Relaxed structures: amorphous In45Sn32Al23 oxide

A learned potential made each cell by melting and quenching, and DFT then relaxed it at 0 K.

A cell of the glass, with its volume free (Al9In17O63Sn12), relaxed in r2SCAN+rVV10:
101
Lattice="10.8025 0 0 0 10.8025 0 0 0 10.8025" pbc="T T T"
In 6.188 5.814 0.237
O 2.305 8.852 0.408
O 1.274 6.307 0.523
O 6.85 3.127 0.561
Al 10.165 0.646 0.699
Al 8.637 3.644 0.69
O 10.513 3.873 0.665
O 4.143 6.392 0.685
O 8.82 1.738 0.782
O 4.007 3.35 0.806
Sn 2.202 2.192 0.958
O 10.211 9.725 0.954
In 4.117 10.382 1.064
Sn 0.578 8.121 1.228
Sn 8.294 8.417 1.184
O 5.669 1.102 1.507
Al 5.569 2.961 1.778
O 0.467 1.335 1.863
O 5.797 4.848 2.048
O 6.988 7.07 2.041
O 8.709 4.824 2.088
In 3.525 5.036 2.164
O 2.979 0.858 2.309
O 7.931 9.948 2.329
O 9.841 7.429 2.441
O 1.978 3.548 2.557
In 10.7 4.492 2.71
O 4.239 9.038 2.655
Al 7.293 5.325 2.97
O 1.256 8.6 3.125
O 4.726 3.062 3.384
Al 10.774 1.421 3.58
In 5.432 7.598 3.579
O 9.819 2.855 3.786
O 7.128 3.693 3.781
O 1.009 5.842 3.842
Sn 3.249 1.934 3.917
O 3.994 5.902 3.968
Al 8.174 10.029 4.051
Sn 10.721 7.566 4.3
In 2.77 9.361 4.26
O 9.764 0.24 4.41
O 6.83 6.159 4.548
O 1.405 1.405 4.611
O 6.733 8.996 4.558
O 7.229 0.636 4.826
O 3.913 0.298 4.883
Sn 8.054 2.498 5.003
O 9.141 8.742 5.002
In 5.434 4.352 5.054
O 4.313 8.554 5.413
O 3.188 3.121 5.541
In 2.413 5.229 5.452
Sn 5.597 10.25 5.557
O 0.761 9.06 5.699
O 10.026 6.32 5.841
Al 10.246 10.272 5.987
In 7.958 7.208 6.085
O 6.52 3.036 6.279
Sn 1.701 2.196 6.542
O 9.297 2.939 6.462
O 2.269 6.994 6.478
O 0.937 4.067 6.56
O 4.339 5.18 6.599
O 0.456 0.755 7.06
In 4.321 7.162 7.08
Al 10 4.509 7.166
O 6.331 7.857 7.227
In 0.501 7.509 7.314
O 9.08 10.486 7.333
O 8.229 5.254 7.5
O 5.564 10.629 7.463
O 2.969 1.033 7.75
O 9.062 7.927 7.872
In 9.493 1.633 8.163
In 6.771 3.708 8.251
Al 4.602 0.899 8.505
O 10.597 5.899 8.526
O 10.288 3.497 8.695
O 5.007 2.538 8.768
O 0.847 8.868 8.848
O 4.09 8.177 8.929
In 6.157 9.036 8.947
O 7.614 1.888 9.003
In 1.658 10.743 8.972
O 2.449 5.588 9.102
O 5.547 5.181 9.175
Sn 8.656 6.443 9.164
In 9.584 9.488 9.201
In 3.85 4.033 9.489
O 10.587 0.604 9.767
Sn 0.66 4.681 9.901
O 1.94 3.142 9.992
O 5.257 10.726 9.952
O 7.089 7.505 10.132
Sn 2.889 7.222 10.214
O 8.14 4.896 10.256
O 7.807 9.991 10.303
O 2.785 0.672 10.543
O 9.628 7.636 10.598
Sn 7.012 1.102 10.788

A cell of the glass, with its volume free (Al9In17O63Sn12), relaxed in r2SCAN+rVV10:
101
Lattice="10.7689 0 0 0 10.7689 0 0 0 10.7689" pbc="T T T"
O 2.066 3.748 0.051
In 3.316 7.627 0.126
O 7.485 5.729 0.187
O 0.667 1.105 0.44
O 3.886 1.546 0.412
Al 4.61 10.692 0.446
O 10.262 5.099 0.661
O 5.19 3.951 0.8
Sn 0.043 7.151 0.757
O 3.167 9.673 0.752
O 10.363 9.21 0.877
Al 5.927 5.533 0.981
O 8.638 3.208 1.126
O 7.059 8.597 1.224
Sn 7.254 1.699 1.547
O 8.734 0.358 1.584
O 5.723 0.177 1.825
In 3.315 3.789 1.767
O 1.657 7.366 2.049
O 4.115 7.847 2.141
O 9.425 7.189 2.248
In 0.089 0.443 2.332
Sn 10.179 3.889 2.27
Sn 8.755 9.142 2.261
Al 2.827 9.08 2.476
O 6.219 6.069 2.697
O 1.257 4.383 2.851
Sn 5.904 8.075 2.874
O 6.216 2.481 3.075
O 1.383 9.86 3.056
O 2.993 2.264 3.171
Sn 4.663 1.185 3.283
O 10.585 2.236 3.348
O 3.69 5.268 3.277
O 3.795 10.158 3.542
O 8.925 4.399 3.741
Sn 1.895 6.103 3.705
O 7.658 8.403 3.834
O 9.701 10.036 3.841
In 8.716 6.499 4.17
O 0.041 6.469 4.603
In 1.446 2.716 4.673
In 5.237 5.491 4.722
O 2.449 7.723 4.676
O 5.18 8.406 4.715
In 0.724 9.056 4.836
O 8.203 1.518 4.929
Al 8.916 3.144 5.012
O 5.097 0.725 5.159
Al 4.247 9.9 5.296
O 7.091 6.26 5.502
O 2.142 4.712 5.579
O 0.298 0.509 5.733
O 4.858 3.683 5.731
O 10.439 3.376 5.905
Sn 9.083 10.731 5.87
In 6.337 2.142 6.021
O 2.505 9.763 6.068
O 9.864 8.843 6.179
O 7.786 3.661 6.251
O 2.449 2.066 6.366
In 6.468 8.147 6.385
In 0.3 5.399 6.492
O 4.677 6.481 6.64
O 7.396 9.985 6.655
In 2.986 7.651 6.782
O 4.802 9.445 6.964
Sn 3.356 3.815 7.057
O 9.277 6.348 7.158
Sn 1.597 0.364 7.276
O 1.107 7.135 7.348
In 7.539 5.244 7.567
O 9.038 1.007 7.777
O 5.89 1.657 7.94
In 9.989 2.851 7.984
Sn 10.193 7.994 7.995
O 0.734 4.339 8.316
O 6.591 7.192 8.346
O 3.206 5.379 8.438
O 5.747 4.675 8.471
O 0.5 9.641 8.47
Al 4.878 6.278 8.615
Al 4.233 9.686 8.578
In 7.173 0.247 8.659
O 0.732 1.559 8.704
O 2.938 0.098 8.793
O 3.493 2.789 8.768
O 3.769 7.974 8.814
O 8.649 4.028 9.023
O 8.467 9.561 9.401
Al 1.822 4.997 9.521
In 5.425 2.944 9.604
O 9.644 7.209 9.809
O 5.434 10.048 9.792
Sn 2.252 1.791 10.05
In 10.223 10.623 9.972
In 7.533 7.765 10.125
O 1.594 6.574 10.315
O 6.897 1.68 10.394
O 5.003 6.479 10.531
Al 8.726 4.559 10.657

A cell of the glass, with its volume free (Al9In17O63Sn12), relaxed in r2SCAN+rVV10:
101
Lattice="10.8162 0 0 0 10.8162 0 0 0 10.8162" pbc="T T T"
O 3.652 0.223 0.005
In 6.934 5.027 0.047
O 6.504 0.189 0.08
O 2.561 3.042 0.416
Sn 8.364 10.162 0.374
O 4.919 4.809 0.605
O 7.506 2.829 0.673
Sn 1.078 4.342 0.996
In 9.529 7.298 1.053
O 10.102 9.274 1.053
O 4.948 8.809 1.156
O 7.704 8.505 1.401
O 8.139 5.807 1.455
In 3.391 7.36 1.459
O 1.132 0.227 1.636
In 3.044 1.34 1.703
O 10.728 5.84 2.015
O 8.44 0.513 2.074
O 10.733 3.136 2.074
O 2.562 5.456 2.114
O 5.076 1.796 2.303
In 4.407 4.103 2.514
Sn 7.085 1.966 2.553
In 9.085 4.386 2.623
O 1.842 8.136 2.709
Sn 6.244 8.332 2.676
O 6.761 3.987 2.795
In 10.33 1.217 2.964
Al 1.597 9.842 3.006
O 2.747 2.891 3.116
O 3.17 10.584 3.127
O 4.815 7.06 3.189
O 8.792 2.521 3.743
In 1.201 6.363 3.666
O 6.011 9.885 3.89
O 0.291 10.337 4.061
In 4.541 0.684 4.301
O 7.45 7.736 4.426
O 4.683 4.573 4.482
O 6.284 1.872 4.583
Al 2.063 3.062 4.721
O 8.806 5.07 4.673
O 0.525 2.082 4.786
In 6.719 4.138 4.85
O 0.891 4.604 4.77
In 4.569 6.457 5.264
O 10.685 7.3 5.267
O 2.995 1.571 5.521
O 2.444 6.602 5.558
In 9.82 3.24 5.697
Sn 8.754 6.767 5.739
Sn 6.781 9.241 5.694
In 0.933 0.325 5.922
O 2.494 9.634 5.875
O 8.092 10.766 6.041
O 2.761 3.878 6.23
O 5.417 10.738 6.28
O 7.852 3.219 6.449
Al 1.526 5.089 6.446
O 6.35 5.603 6.379
Sn 6.825 1.492 6.52
O 5.117 8.142 6.513
Sn 1.315 8.076 6.57
Al 3.521 2.469 7.037
O 7.994 8.246 7.005
O 5.303 2.85 7.053
O 10.32 1.371 7.214
O 0.211 4.033 7.28
O 0.14 9.536 7.278
Sn 3.945 9.777 7.354
O 8.97 6.095 7.595
Al 6.051 4.393 7.668
O 1.221 6.39 7.833
O 3.574 0.808 7.941
In 9.142 10.496 7.956
O 2.822 8.216 8.053
O 7.387 1.038 8.392
O 4.578 5.201 8.359
O 2.607 2.958 8.621
In 5.121 7.279 8.703
Al 8.335 7.462 8.741
In 0.357 2.352 8.839
In 10.442 5.327 8.862
O 5.087 9.375 9.021
O 6.989 3.893 9.084
Al 2.147 7.171 9.415
O 8.299 9.16 9.381
O 6.906 6.693 9.48
O 1.5 0.796 9.593
Al 3.195 1.422 9.565
Sn 6.631 2.038 9.911
O 4.702 2.458 9.875
Sn 3.613 4.326 9.921
O 9.675 6.935 9.866
O 9.774 0.407 10.038
O 1.782 5.435 10.14
O 10.544 3.759 10.227
O 3.732 6.944 10.233
O 1.484 8.406 10.479
Al 5.039 9.993 10.682
Sn 0.652 10.173 10.661

A cell of the glass, with its volume free (Al8In16O60Sn12), relaxed in r2SCAN+rVV10:
96
Lattice="10.6376 0 0 0 10.6376 0 0 0 10.6376" pbc="T T T"
O 8.568 2.549 0.129
O 7.857 5.423 0.119
O 2.528 5.97 0.138
O 3.454 0.908 0.447
O 5.295 3.556 0.385
O 1.97 9.127 0.442
O 6.196 0.806 0.505
O 10.495 6.09 0.599
Sn 9.316 9.377 0.886
In 10.499 1.983 1.008
In 3.756 7.389 1.137
Sn 1.202 4.8 1.324
Sn 6.363 4.971 1.373
O 5.167 8.838 1.481
Sn 7.383 1.755 1.74
O 2.731 3.5 1.715
O 7.888 8.459 1.797
O 9.05 0.561 1.925
O 1.111 0.745 2.231
Al 1.858 9.494 2.178
Sn 2.97 1.573 2.302
O 10.395 3.655 2.277
O 4.718 5.877 2.337
O 7.523 3.603 2.402
O 0.072 9.019 2.365
O 2.479 7.935 2.808
O 7.362 6.055 2.947
O 3.294 10.349 2.976
O 6.039 1.172 3.089
O 1.497 5.437 3.225
In 5.31 9.795 3.296
In 9.07 4.775 3.427
Al 8.049 7.886 3.469
In 3.218 4.405 3.705
O 5.31 3.972 3.9
In 10.198 10.457 3.868
O 3.159 2.335 4.133
O 9.46 6.874 4.129
In 1.006 7.286 4.149
Sn 5.698 5.931 4.164
O 6.287 7.934 4.298
O 8.389 9.453 4.395
O 9.428 1.437 4.825
In 5.202 2.132 4.873
O 3.92 5.813 5.246
O 0.839 9.289 5.172
O 5.651 10.558 5.21
O 9.231 4.401 5.494
In 7.839 0.335 5.815
O 7.066 2.386 5.918
O 0.938 6.215 5.94
O 6.519 5.705 5.997
In 10.316 2.736 6.16
In 6.74 7.954 6.409
In 9.526 6.22 6.511
O 0.943 1.181 6.848
O 4.299 1.807 6.771
Al 4.709 5.7 6.845
O 3.441 9.268 6.773
Sn 1.474 9.889 6.993
O 8.722 7.996 7.067
Sn 4.866 10.636 7.101
O 1.284 3.663 7.31
Sn 7.105 3.713 7.38
Al 1.476 5.419 7.388
O 5.072 7.326 7.435
O 6.706 9.815 7.386
O 9.067 0.008 7.621
O 5.3 4.456 7.946
O 3.101 5.936 7.926
O 9.102 3.041 7.969
Al 3.465 7.86 8.019
O 1.642 8.162 8.088
O 7.929 5.405 8.206
O 0.097 5.86 8.44
Al 8.56 9.079 8.533
O 2.26 0.169 8.702
Sn 1.545 2.105 8.667
O 6.696 2.141 8.711
O 4.795 0.009 9.149
Sn 8.639 1.377 9.084
O 3.334 2.867 9.236
O 7.244 8.002 9.286
Al 6.989 6.304 9.482
O 10.632 1.139 9.693
In 3.969 4.801 9.688
O 3.911 8.417 9.667
In 9.538 4.636 9.754
O 9.916 8.629 9.768
Sn 5.003 1.882 9.934
In 0.91 7.379 9.919
Al 3.123 10.051 10.048
O 8.117 10.25 10.009
O 0.728 3.554 10.289
O 5.449 6.162 10.399
In 6.108 9.374 10.38

A cell of the glass, with its volume free (Al8In18O63Sn12), relaxed in r2SCAN+rVV10:
101
Lattice="10.7608 0 0 0 10.7608 0 0 0 10.7608" pbc="T T T"
O 5.982 7.317 0.014
O 3.438 10.037 0.096
O 0.631 10.041 0.3
O 6.763 3.901 0.381
O 2.247 1.955 0.627
O 3.954 5.255 0.934
Al 9.847 9.336 0.991
In 0.266 1.234 1.07
Al 6.025 2.473 1.125
O 2.881 7.574 1.117
In 5.092 9.024 1.093
In 6.04 5.677 1.244
O 8.461 8.22 1.243
Sn 1.958 9.281 1.618
In 2.79 3.557 1.675
O 10.046 5.74 1.666
O 0.224 8.211 2.009
O 7.45 2.136 2.14
O 10.728 2.902 2.172
O 4.805 3.002 2.199
O 9.343 10.687 2.172
In 8.923 3.94 2.339
O 1.756 5.175 2.549
O 5.163 7.368 2.569
O 1.203 0.131 2.709
O 6.49 9.671 2.717
Sn 3.437 6.338 2.762
Al 0.516 6.582 2.797
O 7.418 5.444 2.887
O 3.652 9.727 2.853
In 8.395 7.635 3.201
Sn 7.539 0.494 3.286
O 2.687 2.552 3.627
O 1.989 7.312 3.769
O 4.689 5.173 3.968
In 2.68 0.431 4.125
O 10.088 6.737 4.118
In 0.73 3.122 4.17
In 5.212 8.809 4.172
In 4.722 2.96 4.281
O 9.538 3.856 4.35
In 10.428 10.578 4.287
O 5.755 1.051 4.458
O 8.731 9.348 4.559
O 8.725 1.162 4.725
O 6.985 7.472 4.77
Sn 6.536 5.534 4.861
O 1.355 9.606 5.083
O 0.768 1.353 5.326
O 1.087 4.732 5.443
Al 2.108 8.074 5.396
O 6.506 3.579 5.509
O 3.855 7.951 5.569
In 8.499 2.913 5.853
O 3.373 0.687 6.025
O 8.372 5.367 6.004
Sn 10.352 5.999 5.959
O 5.987 9.425 6.008
O 3.947 3.459 6.192
Sn 7.927 9.006 6.401
In 5.375 0.596 6.545
O 1.238 7.085 6.596
O 5.736 5.893 6.748
In 2.361 4.507 6.989
O 9.434 7.749 6.988
Sn 1.671 0.691 7.149
In 4.976 7.825 7.352
Sn 5.334 3.975 7.523
O 7.742 10.673 7.53
O 1.412 2.733 7.647
O 2.214 9.445 7.64
O 10.61 10.54 7.594
O 9.18 2.505 7.764
O 10.274 5.192 7.911
In 8.022 6.065 7.923
O 5.707 2.021 8.013
O 7.016 7.974 8.081
In 0.412 8.491 8.108
O 5.018 10.257 8.409
O 7.022 4.349 8.527
O 3.718 4.945 8.5
Sn 9.17 0.6 8.76
O 2.772 0.733 8.9
Sn 10.757 3.388 8.861
O 3.775 7.91 9.029
Al 3.395 9.705 8.959
Al 6.071 0.66 9.391
O 7.626 1.584 9.808
O 10.529 1.628 9.841
Al 7.76 3.362 9.762
O 8.652 6.687 9.795
O 0.847 7.315 9.787
O 9.19 9.599 9.923
In 2.868 6.297 10.038
O 1.206 4.648 10.102
Sn 7.554 8.385 10.116
O 9.324 4.039 10.236
Al 3.373 1.068 10.478
Sn 10.353 5.879 10.463
O 6.459 10.016 10.543
O 5.076 1.539 10.675

A cell of the glass, with its volume free (Al9In17O63Sn12), relaxed in r2SCAN+rVV10:
101
Lattice="10.8693 0 0 0 10.8693 0 0 0 10.8693" pbc="T T T"
Al 6.611 1.79 0.138
Sn 10.52 7.729 0.298
O 4.873 2.065 0.399
Al 1.126 5.079 0.505
O 4.854 9.473 0.603
O 2.302 0.703 0.665
O 10.206 1.015 0.691
In 4.456 4.129 0.846
Sn 8.156 5.212 0.946
O 6.597 3.963 1.071
In 3.344 7.816 1.131
O 1.317 6.69 1.332
O 9.718 6.299 1.393
In 8.539 10.767 1.547
O 7.54 1.732 1.6
O 9.579 8.977 1.645
Sn 10.646 2.712 1.663
O 4.163 5.925 1.806
O 7.168 6.654 2.016
O 1.064 4.195 2.138
O 9.045 3.809 2.223
Al 2.746 1.124 2.329
Al 5.216 9.784 2.326
O 2.043 8.446 2.776
O 6.888 10.063 2.791
O 1.073 1.561 2.878
Sn 7.291 3.097 3.026
O 4.723 8.231 2.966
O 3.708 10.639 3.047
O 3.537 2.562 3.092
Al 1.08 6.994 3.111
Sn 5.512 6.412 3.224
In 8.581 7.849 3.189
O 9.113 0.889 3.475
O 5.817 4.354 3.613
O 6.22 1.666 4.026
In 1.849 3.818 3.97
O 10.417 7.152 4.013
Al 2.783 9.386 4.032
O 1.984 5.941 4.217
In 0.009 0.802 4.548
Sn 7.521 0.161 4.625
O 7.118 6.881 4.632
O 8.138 3.92 4.768
O 8.508 9.26 4.844
O 1.315 10.002 4.854
Sn 4.542 2.379 4.964
O 0.126 2.994 4.959
O 4.732 6.062 5.116
O 3.422 8.505 5.42
O 3.015 3.569 5.638
In 6.548 5.03 5.636
O 5.966 10.213 5.638
Sn 2.998 6.547 5.867
O 3.553 0.963 6.017
O 8.458 1.296 6.115
Sn 9.416 3.253 6.111
In 10.248 7.087 6.087
In 6.88 8.417 6.104
O 5.823 3.167 6.327
O 0.524 0.851 6.584
Al 1.05 10.035 6.641
O 1.304 6.862 6.857
In 4.225 10.001 6.884
O 9.592 5.193 6.954
In 2.039 2.213 7.113
O 8.515 7.72 7.17
O 10.628 8.978 7.175
O 5.296 8.227 7.563
O 6.456 5.551 7.692
O 2.331 9.545 7.735
O 3.493 5.768 7.753
O 9.563 2.748 8.022
O 1.449 3.977 8.091
O 7.582 9.906 8.203
In 8.383 1.045 8.275
Al 9.255 9.164 8.297
In 5.792 3.519 8.353
O 3.793 2.812 8.508
In 8.049 6.498 8.723
In 1.71 7.783 8.732
Sn 4.951 6.682 8.827
O 4.849 10.739 8.818
Al 2.976 4.379 8.912
In 10.463 4.428 8.884
O 1.743 1.136 8.993
O 9.892 10.675 9.119
O 7.023 2.248 9.349
O 4.907 4.865 9.727
O 9.258 8.01 9.651
Sn 6.131 9.538 9.75
O 0.545 6.241 9.843
In 3.613 1.139 9.891
O 8.509 4.93 9.884
O 3.438 7.503 9.914
O 6.479 7.535 9.884
Sn 0.638 0.173 10.277
O 1.024 9.051 10.453
O 2.607 4.426 10.665
O 7.161 0.031 10.755
O 10.827 3.779 10.845
